Relaxed structures: R-3m Bi(0001) on R-3m KSmS2(10-11)

7 cells of Bi(0001) on 4 of KSmS2(10-11), with [10-10] along [01-1-1]; the film is strained by +1.2% and −3.2% in the plane and +1.6% along its normal. The learned potential PET-MAD placed the film on the substrate, for up to three pairs of terminations. DFT then relaxed up to 6 Å on each side of the interface, with the rest of the substrate held and the rest of the film rigid, and the same atoms of each slab alone.

The strained slab of R-3m Bi(0001) alone (Bi42), relaxed in r2SCAN+rVV10:
42
Lattice="-2.0572 7.3825 0 -14.4002 -7.3825 0 0 0 23.04" pbc="T T F"
Bi -11.538 -2.745 6.543
Bi -7.131 -1.69 6.542
Bi -2.722 -0.635 6.543
Bi -14.772 0.42 6.544
Bi -10.363 1.474 6.543
Bi -5.956 2.528 6.542
Bi -1.548 3.583 6.544
Bi -13.428 -4.486 8.177
Bi -9.019 -3.432 8.177
Bi -12.252 -0.268 8.177
Bi -7.844 0.785 8.177
Bi -3.438 1.841 8.177
Bi -6.669 5.005 8.176
Bi -2.26 6.06 8.177
Bi -10.966 -5.16 10.696
Bi -14.199 -1.996 10.696
Bi -9.791 -0.941 10.696
Bi -5.383 0.113 10.696
Bi -0.975 1.168 10.696
Bi -8.615 3.277 10.696
Bi -4.207 4.332 10.696
Bi -11.681 -2.683 12.319
Bi -7.273 -1.629 12.319
Bi -2.865 -0.574 12.319
Bi -14.914 0.481 12.319
Bi -10.505 1.535 12.319
Bi -6.097 2.59 12.319
Bi -1.689 3.645 12.319
Bi -13.629 -4.413 14.892
Bi -9.221 -3.359 14.892
Bi -4.813 -2.304 14.892
Bi -12.454 -0.195 14.892
Bi -8.045 0.86 14.892
Bi -3.637 1.915 14.892
Bi -2.462 6.133 14.892
Bi -11.116 -5.106 16.517
Bi -14.348 -1.942 16.517
Bi -9.94 -0.888 16.517
Bi -5.532 0.167 16.517
Bi -1.124 1.222 16.517
Bi -8.764 3.331 16.517
Bi -4.356 4.386 16.517
